Relaxed structures from a DFT study of an O dangling bond (backed by one Si) near the interface of SiO2 on Si(001) (model 2)

They can include metastable forms and reference structures, such as a clean host or a free molecule. Learned potentials proposed many of the starting structures, and made any amorphous part.

A reaction's end (H8O84Si167), relaxed in r2SCAN:
259
Lattice="12.1738 0 0 0 12.1738 0 0.0833 -0.0539 29.9199" pbc="T T T"
H 12.127 8.192 0.077
Si 9.076 6.951 0.217
Si 7.044 10.727 0.555
Si 4.072 5.229 0.653
O 7.854 7.925 0.675
Si 0.943 0.415 0.814
O 8.615 5.57 0.925
H 3.536 1.226 1.12
Si 10.072 3.014 1.096
O 3.784 6.771 1.053
Si 11.165 7.763 1.107
O 2.046 11.425 1.146
Si 4.916 1.759 1.263
Si 0.026 4.117 1.259
Si 10.918 11.65 1.265
O 2.975 9.095 1.887
Si 7.322 8.831 1.956
Si 6.149 0.036 2.226
Si 8.732 4.589 2.233
Si 1.135 2.337 2.306
Si 4.72 3.767 2.38
Si 3.518 7.639 2.412
Si 9.922 1.154 2.484
Si 12.045 6.083 2.495
Si 10.989 9.662 2.476
Si 2.51 10.562 2.457
Si 6.731 4.276 3.534
Si 5.576 7.987 3.498
Si 7.931 0.656 3.641
Si 9.031 9.185 3.634
Si 4.35 11.488 3.622
Si 2.951 3.004 3.695
Si 1.788 6.68 3.728
Si 10.259 5.459 3.835
Si 0.635 10.224 3.835
Si 11.645 1.812 3.881
Si 6.123 6.124 4.901
Si 3.675 1.158 4.982
Si 7.302 2.476 4.989
Si 4.931 9.701 5.017
Si 8.489 10.991 5.027
Si 2.384 4.836 5.066
Si 9.632 7.349 5.06
Si 0.045 12.106 5.136
Si 10.967 3.654 5.164
Si 1.215 8.435 5.184
Si 4.287 5.476 6.316
Si 1.891 0.56 6.425
Si 5.484 1.826 6.354
Si 9.105 3.03 6.428
Si 7.846 6.702 6.413
Si 11.495 7.885 6.445
Si 3.1 9.091 6.414
Si 6.697 10.353 6.406
Si 10.332 11.536 6.411
Si 0.609 4.268 6.496
Si 6.09 0.006 7.742
Si 4.878 3.654 7.721
Si 9.732 1.19 7.766
Si 1.246 2.395 7.778
Si 8.494 4.87 7.768
Si 12.137 6.086 7.827
Si 3.675 7.267 7.754
Si 7.272 8.529 7.776
Si 10.932 9.726 7.79
Si 2.48 10.918 7.782
Si 7.915 0.578 9.115
Si 11.579 1.773 9.123
Si 3.064 3.034 9.121
Si 6.684 4.244 9.13
Si 1.829 6.71 9.129
Si 5.459 7.913 9.14
Si 9.102 9.116 9.132
Si 0.617 10.328 9.121
Si 4.289 11.569 9.128
Si 10.312 5.457 9.16
Si 3.664 1.2 10.498
Si 7.284 2.384 10.47
Si 10.939 3.594 10.467
Si 2.438 4.869 10.463
Si 6.096 6.094 10.481
Si 9.721 7.312 10.496
Si 1.222 8.531 10.512
Si 4.866 9.754 10.498
Si 8.521 10.942 10.497
Si 12.191 12.129 10.515
Si 9.113 2.955 11.818
Si 0.596 4.243 11.791
Si 4.27 5.477 11.821
Si 6.692 10.364 11.85
Si 1.855 0.561 11.879
Si 5.481 1.787 11.873
Si 7.907 6.725 11.858
Si 11.541 7.933 11.857
Si 3.039 9.182 11.872
Si 10.359 11.498 11.875
Si 1.243 2.435 13.142
Si 8.498 4.819 13.096
Si 12.118 6.063 13.132
Si 3.684 7.33 13.144
Si 9.708 1.13 13.214
Si 4.899 3.653 13.18
Si 7.347 8.595 13.225
Si 10.976 9.716 13.326
Si 6.029 12.122 13.27
Si 2.426 10.94 13.354
Si 1.797 6.729 14.378
Si 11.594 1.789 14.454
Si 3.076 3.032 14.5
Si 6.738 4.261 14.531
Si 10.268 5.421 14.469
Si 5.513 7.953 14.515
Si 7.867 0.513 14.601
Si 9.134 9.158 14.708
Si 0.594 10.342 14.769
Si 4.263 11.495 14.756
Si 2.537 4.973 15.692
Si 10.968 3.594 15.781
Si 6.35 6.195 15.817
Si 7.396 2.438 15.855
Si 9.399 7.106 15.876
Si 12.143 0.139 16.022
Si 3.658 1.279 15.963
Si 1.154 8.341 15.969
Si 4.856 9.562 16.121
Si 8.486 10.978 16.157
O 7.865 6.646 16.439
Si 0.606 4.478 16.955
Si 4.22 6.02 17.028
Si 11.485 7.283 17.132
Si 5.558 1.982 17.195
Si 9.348 2.599 17.189
Si 10.094 0.27 17.253
Si 1.787 0.905 17.347
Si 3.203 8.207 17.284
Si 6.751 9.946 17.541
O 12.121 5.849 17.606
O 5.311 3.323 18.084
O 6.013 0.837 18.246
H 2.154 11.943 18.229
Si 1.453 2.993 18.516
O 11.336 8.09 18.529
O 9.14 3.374 18.647
Si 4.264 4.393 18.702
O 2.974 8.492 18.889
O 2.885 3.598 19.04
Si 6.011 11.593 19.009
O 9.882 10.156 19.189
Si 7.283 8.381 19.346
O 8.835 7.828 19.419
Si 10.466 11.65 19.412
O 6.248 7.117 19.489
Si 10.237 8.636 19.556
O 4.508 11.335 19.576
O 0.467 2.922 19.801
O 12.037 11.674 19.862
O 4.876 4.927 20.101
Si 8.901 3.213 20.246
O 7.034 11.703 20.267
O 7.878 1.99 20.495
Si 2.919 8.303 20.497
H 7.068 9.197 20.564
O 9.621 0.069 20.665
Si 5.379 6.359 20.651
O 2.316 0.021 20.774
Si 3.634 11.249 20.93
Si 8.091 0.478 21.027
O 10.306 2.876 20.969
O 8.257 4.515 20.97
O 4.067 7.258 20.995
O 1.428 7.871 20.951
O 10.965 8.649 20.988
Si 11.89 2.741 21.212
O 3.204 9.723 21.191
Si 0.744 12.092 21.169
Si 12.185 7.89 21.735
O 0.163 1.295 21.779
O 11.692 6.356 21.823
O 6.319 6.008 21.932
O 4.555 11.685 22.169
O 0.126 3.836 22.309
Si 7.36 4.809 22.303
O 0.66 10.957 22.289
H 7.904 0.367 22.476
O 6.622 3.432 22.752
Si 12.012 5.272 22.966
O 0.114 8.617 23.191
O 5.01 1.549 23.624
O 8.271 5.253 23.575
Si 12.232 10.197 23.563
Si 4.621 -0.012 23.703
O 1.158 5.787 23.723
O 10.726 10.753 23.796
Si 6.114 2.627 24.063
O 10.831 5.282 24.051
O 3.163 11.915 24.373
O 5.737 11.349 24.528
Si 9.424 4.793 24.623
O 9.523 3.177 24.736
O 7.314 1.842 24.835
O 8.221 10.616 24.764
O 0.986 10.49 24.865
O 3.23 5.231 25.047
O 5.628 6.316 24.969
O 6.336 8.85 24.955
Si 9.731 11.096 25.026
O 5.436 3.7 25.053
O 9.652 0.537 25.234
Si 1.645 5.413 25.203
Si 6.731 10.372 25.32
Si 8.816 1.912 25.45
Si 4.742 5.069 25.507
Si 2.407 11.001 25.467
O 0.95 3.992 25.615
Si 6.046 7.578 25.889
O 3.341 9.746 25.882
H 4.436 1.228 26.112
O 9.192 5.462 26.082
H 5.085 0.899 26.235
O 1.268 6.625 26.214
O 10.315 10.192 26.231
O 2.862 2.589 26.714
O 0.42 1.573 26.832
Si 1.294 2.961 26.821
O 7.365 7.239 26.76
O 2.157 11.811 26.843
O 4.837 7.896 26.914
O 6.65 10.568 26.948
O 8.754 2.225 27.034
O 4.759 5.129 27.123
Si 8.282 6.024 27.296
Si 3.739 9.012 27.278
H 3.51 2.759 27.405
O 12.014 8.509 27.504
Si 1.095 7.45 27.599
Si 11.135 9.885 27.576
Si 0.909 0.247 27.664
O 7.327 4.807 27.803
O 2.423 8.331 27.918
O 12.03 11.211 27.851
O 5.46 2.908 28.139
O 0.953 3.745 28.175
Si 5.789 4.501 28.18
O 4.438 10.049 28.322
O 5.571 0.273 28.384
Si 5.864 10.844 28.37
O 9.284 0.157 28.508
O 9.17 6.601 28.528
Si 8.894 1.73 28.552
O 0.942 6.32 28.767
O 10.013 9.796 28.767
Si 5.906 1.68 29.113
O 1.292 0.749 29.163
Si 1.279 4.814 29.324
O 7.499 1.851 29.356
O 9.919 2.651 29.398
O 5.478 5.143 29.624
Si 9.4 11.098 29.596
O 2.873 4.675 29.698

A reaction's end (H8O84Si167), relaxed in r2SCAN:
259
Lattice="12.1738 0 0 0 12.1738 0 0.0833 -0.0539 29.9199" pbc="T T T"
H 12.139 8.193 0.075
Si 9.079 6.958 0.207
Si 7.046 10.728 0.566
Si 4.089 5.233 0.654
O 7.854 7.914 0.695
Si 0.932 0.407 0.827
O 8.639 5.558 0.895
O 3.836 6.784 1.049
H 3.531 1.23 1.124
Si 10.066 3.004 1.085
Si 11.172 7.758 1.099
O 2.047 11.422 1.142
Si 0.023 4.098 1.237
Si 4.912 1.764 1.256
Si 10.914 11.636 1.279
O 2.983 9.094 1.883
Si 7.324 8.831 1.967
Si 6.144 0.042 2.226
Si 8.736 4.59 2.216
Si 1.132 2.333 2.307
Si 4.723 3.768 2.382
Si 3.534 7.64 2.407
Si 9.917 1.15 2.483
Si 12.052 6.07 2.475
Si 10.994 9.648 2.482
Si 2.513 10.56 2.453
Si 6.737 4.279 3.527
Si 5.58 7.993 3.508
Si 7.929 0.656 3.641
Si 9.035 9.181 3.64
Si 4.349 11.488 3.622
Si 2.952 3.003 3.693
Si 1.796 6.674 3.712
Si 10.265 5.457 3.821
Si 0.64 10.22 3.834
Si 11.642 1.81 3.879
Si 6.127 6.123 4.9
Si 3.675 1.159 4.981
Si 7.306 2.48 4.986
Si 4.933 9.705 5.021
Si 8.492 10.992 5.027
Si 2.386 4.837 5.061
Si 9.637 7.343 5.056
Si 0.047 12.104 5.133
Si 10.967 3.655 5.159
Si 1.223 8.427 5.175
Si 4.289 5.475 6.313
Si 1.892 0.56 6.423
Si 5.487 1.828 6.35
Si 9.107 3.032 6.426
Si 7.851 6.7 6.411
Si 11.501 7.883 6.439
Si 3.102 9.089 6.412
Si 6.701 10.355 6.408
Si 10.335 11.536 6.41
Si 0.611 4.269 6.491
Si 6.094 0.009 7.74
Si 4.88 3.655 7.72
Si 9.736 1.191 7.764
Si 1.247 2.396 7.774
Si 8.497 4.869 7.769
Si 12.14 6.086 7.825
Si 3.679 7.266 7.752
Si 7.277 8.528 7.774
Si 10.936 9.724 7.786
Si 2.482 10.917 7.78
Si 7.919 0.58 9.114
Si 11.582 1.775 9.121
Si 3.066 3.034 9.118
Si 6.686 4.245 9.13
Si 1.832 6.71 9.127
Si 5.463 7.914 9.138
Si 9.107 9.116 9.129
Si 0.62 10.328 9.118
Si 4.292 11.569 9.124
Si 10.315 5.458 9.159
Si 3.667 1.201 10.495
Si 7.288 2.385 10.47
Si 10.942 3.595 10.466
Si 2.441 4.87 10.461
Si 6.098 6.095 10.481
Si 9.724 7.313 10.495
Si 1.225 8.531 10.51
Si 4.87 9.755 10.495
Si 8.525 10.943 10.494
Si 12.193 12.13 10.513
Si 9.117 2.957 11.817
Si 0.599 4.245 11.79
Si 4.273 5.479 11.82
Si 6.696 10.365 11.847
Si 1.858 0.561 11.876
Si 5.483 1.788 11.87
Si 7.91 6.726 11.857
Si 11.544 7.935 11.856
Si 3.043 9.183 11.87
Si 10.362 11.5 11.873
Si 1.247 2.436 13.139
Si 8.5 4.821 13.096
Si 12.121 6.065 13.13
Si 3.687 7.332 13.143
Si 9.711 1.132 13.213
Si 4.903 3.654 13.178
Si 7.351 8.597 13.224
Si 10.979 9.718 13.325
Si 6.033 12.123 13.267
Si 2.429 10.941 13.352
Si 1.799 6.732 14.378
Si 11.598 1.79 14.452
Si 3.079 3.033 14.498
Si 6.74 4.262 14.53
Si 10.271 5.424 14.468
Si 5.517 7.955 14.514
Si 7.87 0.515 14.6
Si 9.136 9.161 14.709
Si 0.597 10.343 14.768
Si 4.266 11.497 14.754
Si 2.541 4.976 15.689
Si 10.972 3.596 15.777
Si 6.353 6.197 15.817
Si 7.399 2.44 15.855
Si 9.402 7.108 15.877
Si 12.147 0.141 16.021
Si 3.663 1.28 15.96
Si 1.154 8.343 15.97
Si 4.858 9.564 16.12
Si 8.489 10.982 16.158
O 7.867 6.648 16.439
Si 0.611 4.479 16.95
Si 4.222 6.024 17.026
Si 11.486 7.283 17.136
Si 5.56 1.984 17.195
Si 9.353 2.604 17.185
Si 10.098 0.275 17.252
Si 1.793 0.906 17.345
Si 3.205 8.21 17.282
Si 6.752 9.953 17.541
O 12.125 5.848 17.604
O 5.314 3.328 18.08
H 2.159 11.946 18.231
O 6.009 0.842 18.251
Si 1.458 2.995 18.511
O 11.338 8.08 18.538
O 9.145 3.382 18.642
Si 4.266 4.396 18.7
O 2.975 8.496 18.888
O 2.889 3.6 19.04
Si 6.012 11.598 19.013
O 9.894 10.161 19.18
Si 7.282 8.389 19.348
O 8.835 7.839 19.429
Si 10.473 11.655 19.41
O 6.248 7.124 19.485
Si 10.241 8.642 19.559
O 4.512 11.342 19.59
O 0.469 2.922 19.794
O 12.044 11.679 19.867
O 4.881 4.931 20.098
Si 8.906 3.218 20.24
O 7.038 11.707 20.269
O 7.886 1.993 20.489
Si 2.919 8.304 20.495
Si 5.381 6.365 20.647
H 7.06 9.202 20.566
O 9.626 0.069 20.664
O 2.319 0.024 20.79
Si 3.634 11.249 20.94
Si 8.098 0.483 21.025
O 10.309 2.881 20.965
O 8.262 4.52 20.966
O 4.067 7.26 20.992
O 1.429 7.876 20.951
O 10.969 8.667 20.992
Si 11.894 2.749 21.206
O 3.2 9.723 21.193
Si 0.745 12.1 21.177
Si 12.187 7.901 21.738
O 0.166 1.307 21.781
O 11.69 6.369 21.82
O 6.325 6.017 21.926
O 4.55 11.668 22.191
O 0.132 3.849 22.298
Si 7.355 4.808 22.294
O 0.649 10.973 22.305
H 7.911 0.376 22.474
O 6.598 3.432 22.714
Si 12.007 5.281 22.958
O 0.119 8.628 23.195
O 5.003 1.55 23.627
O 8.251 5.224 23.584
Si 12.218 10.206 23.572
Si 4.617 -0.01 23.716
O 1.15 5.794 23.723
O 10.706 10.742 23.806
Si 6.114 2.635 24.037
O 10.813 5.284 24.028
O 3.161 11.933 24.401
Si 9.419 4.795 24.631
O 5.721 11.366 24.568
O 7.325 1.854 24.794
O 9.537 3.182 24.783
O 8.198 10.602 24.782
O 0.965 10.515 24.88
O 5.442 3.701 25.035
O 5.562 6.318 24.959
O 6.286 8.853 24.957
Si 9.709 11.087 25.036
O 3.193 5.165 25.08
O 9.636 0.529 25.236
Si 1.616 5.413 25.209
Si 6.708 10.364 25.341
Si 8.806 1.909 25.456
Si 4.717 5.046 25.518
Si 2.381 11.028 25.484
O 0.849 4.033 25.633
Si 5.998 7.571 25.883
O 3.296 9.778 25.938
H 4.818 1.503 26.087
O 9.194 5.498 26.074
O 1.276 6.649 26.2
O 10.293 10.182 26.241
H 4.942 0.822 26.34
O 2.772 2.55 26.508
H 3.077 1.652 26.661
O 7.327 7.239 26.739
Si 1.224 2.931 26.765
O 2.133 11.906 26.831
O 0.311 1.565 26.863
O 4.791 7.891 26.912
O 8.7 2.189 27.044
O 6.628 10.547 26.97
O 4.779 5.115 27.127
Si 8.273 6.049 27.286
Si 3.708 9.006 27.312
O 11.983 8.474 27.499
Si 1.076 7.433 27.603
Si 11.113 9.85 27.58
Si 0.844 0.246 27.68
O 7.347 4.824 27.807
O 12.042 11.155 27.849
O 2.389 8.327 27.95
O 5.576 2.883 28.117
O 1.033 3.698 28.158
Si 5.813 4.478 28.175
O 5.523 0.25 28.394
O 4.423 10.024 28.361
Si 5.848 10.826 28.397
O 9.339 0.131 28.494
O 9.157 6.647 28.512
Si 8.892 1.689 28.555
O 0.916 6.279 28.742
O 10.005 9.77 28.781
Si 5.915 1.657 29.111
O 1.248 0.741 29.17
Si 1.291 4.782 29.306
O 7.514 1.726 29.395
O 9.901 2.642 29.388
O 5.488 5.111 29.622
Si 9.406 11.084 29.601
O 2.87 4.7 29.729

A reaction's end (H8O84Si167), relaxed in r2SCAN:
259
Lattice="12.1738 0 0 0 12.1738 0 0.0833 -0.0539 29.9199" pbc="T T T"
H 12.139 8.192 0.076
Si 9.079 6.958 0.208
Si 7.046 10.728 0.567
Si 4.09 5.234 0.656
O 7.854 7.913 0.697
Si 0.932 0.407 0.828
O 8.64 5.557 0.895
H 3.531 1.231 1.125
Si 10.066 3.003 1.085
O 3.839 6.785 1.051
Si 11.172 7.758 1.1
O 2.047 11.423 1.143
Si 0.023 4.098 1.236
Si 4.912 1.764 1.257
Si 10.915 11.637 1.28
O 2.984 9.095 1.884
Si 7.325 8.831 1.969
Si 6.145 0.042 2.227
Si 8.736 4.59 2.217
Si 1.133 2.334 2.307
Si 4.723 3.768 2.383
Si 3.534 7.641 2.408
Si 9.917 1.15 2.484
Si 12.053 6.069 2.476
Si 10.994 9.648 2.482
Si 2.514 10.56 2.454
Si 6.737 4.279 3.529
Si 5.58 7.993 3.51
Si 7.929 0.657 3.642
Si 9.036 9.181 3.641
Si 4.35 11.489 3.623
Si 2.952 3.004 3.694
Si 1.796 6.674 3.712
Si 10.265 5.457 3.822
Si 0.64 10.22 3.835
Si 11.643 1.81 3.88
Si 6.128 6.123 4.901
Si 3.675 1.159 4.982
Si 7.306 2.48 4.987
Si 4.933 9.706 5.022
Si 8.492 10.992 5.027
Si 2.387 4.837 5.061
Si 9.638 7.343 5.057
Si 0.047 12.104 5.134
Si 10.967 3.655 5.16
Si 1.223 8.428 5.176
Si 4.29 5.475 6.314
Si 1.892 0.56 6.424
Si 5.487 1.828 6.351
Si 9.108 3.032 6.428
Si 7.852 6.7 6.412
Si 11.501 7.883 6.44
Si 3.102 9.089 6.413
Si 6.701 10.355 6.409
Si 10.335 11.537 6.411
Si 0.611 4.269 6.492
Si 6.095 0.01 7.741
Si 4.881 3.655 7.721
Si 9.737 1.192 7.765
Si 1.248 2.396 7.775
Si 8.497 4.869 7.77
Si 12.141 6.086 7.826
Si 3.679 7.266 7.753
Si 7.277 8.528 7.774
Si 10.936 9.724 7.787
Si 2.482 10.917 7.781
Si 7.919 0.581 9.115
Si 11.582 1.775 9.122
Si 3.066 3.035 9.119
Si 6.686 4.245 9.131
Si 1.832 6.71 9.128
Si 5.463 7.914 9.139
Si 9.107 9.116 9.13
Si 0.62 10.329 9.119
Si 4.292 11.57 9.125
Si 10.316 5.458 9.16
Si 3.667 1.201 10.496
Si 7.288 2.386 10.47
Si 10.942 3.595 10.467
Si 2.441 4.87 10.462
Si 6.099 6.096 10.482
Si 9.724 7.314 10.496
Si 1.225 8.532 10.511
Si 4.87 9.755 10.496
Si 8.525 10.943 10.495
Si 12.193 12.13 10.514
Si 9.117 2.957 11.818
Si 0.599 4.245 11.791
Si 4.273 5.479 11.821
Si 6.696 10.365 11.848
Si 1.858 0.561 11.877
Si 5.484 1.788 11.871
Si 7.91 6.727 11.858
Si 11.544 7.935 11.857
Si 3.043 9.184 11.871
Si 10.362 11.5 11.874
Si 1.247 2.436 13.14
Si 8.501 4.821 13.097
Si 12.121 6.066 13.131
Si 3.687 7.333 13.144
Si 9.711 1.132 13.214
Si 4.903 3.654 13.179
Si 7.351 8.597 13.225
Si 10.979 9.718 13.326
Si 6.033 12.124 13.268
Si 2.429 10.941 13.353
Si 1.799 6.733 14.379
Si 11.598 1.79 14.453
Si 3.079 3.034 14.499
Si 6.74 4.263 14.531
Si 10.271 5.425 14.469
Si 5.517 7.956 14.515
Si 7.87 0.515 14.601
Si 9.136 9.161 14.709
Si 0.597 10.344 14.769
Si 4.266 11.497 14.754
Si 2.541 4.976 15.69
Si 10.972 3.597 15.778
Si 6.353 6.198 15.818
Si 7.399 2.44 15.856
Si 9.402 7.109 15.878
Si 12.147 0.141 16.022
Si 3.663 1.281 15.961
Si 1.154 8.343 15.97
Si 4.858 9.565 16.121
Si 8.489 10.982 16.159
O 7.867 6.649 16.44
Si 0.611 4.479 16.951
Si 4.222 6.024 17.027
Si 11.486 7.284 17.136
Si 5.561 1.985 17.196
Si 9.353 2.604 17.186
Si 10.098 0.275 17.253
Si 1.793 0.906 17.346
Si 3.205 8.21 17.283
Si 6.752 9.953 17.542
O 12.125 5.849 17.605
O 5.313 3.328 18.081
H 2.159 11.946 18.232
O 6.01 0.842 18.251
Si 1.458 2.995 18.511
O 11.337 8.081 18.539
O 9.145 3.382 18.643
Si 4.266 4.397 18.701
O 2.975 8.496 18.889
O 2.888 3.601 19.041
Si 6.012 11.599 19.014
O 9.893 10.161 19.18
Si 7.282 8.39 19.349
O 8.835 7.839 19.429
Si 10.473 11.655 19.411
O 6.248 7.124 19.486
Si 10.241 8.642 19.56
O 4.512 11.343 19.591
O 0.469 2.922 19.795
O 12.044 11.679 19.867
O 4.88 4.932 20.099
Si 8.906 3.219 20.241
O 7.038 11.708 20.27
O 7.886 1.994 20.489
Si 2.919 8.305 20.496
Si 5.381 6.365 20.648
H 7.06 9.203 20.567
O 9.626 0.07 20.665
O 2.318 0.025 20.791
Si 3.634 11.249 20.941
Si 8.098 0.483 21.026
O 10.309 2.882 20.967
O 8.261 4.521 20.967
O 4.067 7.261 20.993
O 1.429 7.876 20.952
O 10.969 8.668 20.993
Si 11.894 2.749 21.206
O 3.199 9.724 21.193
Si 0.744 12.101 21.178
Si 12.187 7.902 21.738
O 0.165 1.307 21.782
O 11.689 6.369 21.82
O 6.325 6.018 21.927
O 4.55 11.668 22.192
O 0.132 3.849 22.298
Si 7.355 4.809 22.295
O 0.649 10.974 22.305
H 7.911 0.376 22.475
O 6.598 3.433 22.715
Si 12.006 5.281 22.958
O 0.119 8.628 23.195
O 5.003 1.55 23.628
O 8.251 5.224 23.585
Si 12.217 10.206 23.572
Si 4.617 -0.009 23.717
O 1.15 5.795 23.723
O 10.706 10.742 23.807
Si 6.114 2.635 24.037
O 10.813 5.284 24.028
O 3.161 11.934 24.403
Si 9.419 4.795 24.631
O 5.721 11.366 24.569
O 7.325 1.855 24.794
O 9.537 3.182 24.784
O 8.197 10.602 24.783
O 0.965 10.515 24.88
O 5.441 3.702 25.036
O 5.561 6.318 24.96
O 6.285 8.853 24.958
Si 9.709 11.087 25.037
O 3.192 5.164 25.082
O 9.635 0.529 25.237
Si 1.614 5.414 25.21
Si 6.708 10.364 25.342
Si 8.806 1.909 25.456
Si 4.716 5.046 25.519
Si 2.381 11.027 25.485
O 0.847 4.035 25.635
Si 5.997 7.571 25.883
O 3.296 9.778 25.94
H 4.826 1.506 26.095
O 9.194 5.498 26.074
O 1.276 6.651 26.2
O 10.292 10.182 26.242
H 4.95 0.821 26.337
O 2.77 2.546 26.498
H 3.071 1.646 26.641
O 7.327 7.239 26.739
Si 1.224 2.931 26.763
O 2.132 11.907 26.831
O 0.31 1.565 26.865
O 4.791 7.891 26.914
O 8.7 2.189 27.045
O 6.628 10.547 26.971
O 4.778 5.115 27.128
Si 8.273 6.049 27.287
Si 3.708 9.006 27.313
O 11.983 8.474 27.5
Si 1.076 7.433 27.603
Si 11.113 9.851 27.581
Si 0.843 0.246 27.681
O 7.347 4.824 27.806
O 12.041 11.155 27.849
O 2.389 8.327 27.952
O 5.575 2.884 28.118
O 1.042 3.697 28.158
Si 5.812 4.479 28.175
O 5.523 0.25 28.396
O 4.423 10.025 28.362
Si 5.848 10.826 28.398
O 9.338 0.131 28.495
O 9.157 6.647 28.513
Si 8.892 1.69 28.556
O 0.916 6.278 28.742
O 10.005 9.77 28.782
Si 5.915 1.657 29.112
O 1.248 0.74 29.171
Si 1.293 4.781 29.306
O 7.514 1.727 29.396
O 9.901 2.642 29.388
O 5.489 5.111 29.622
Si 9.406 11.084 29.602
O 2.871 4.702 29.731
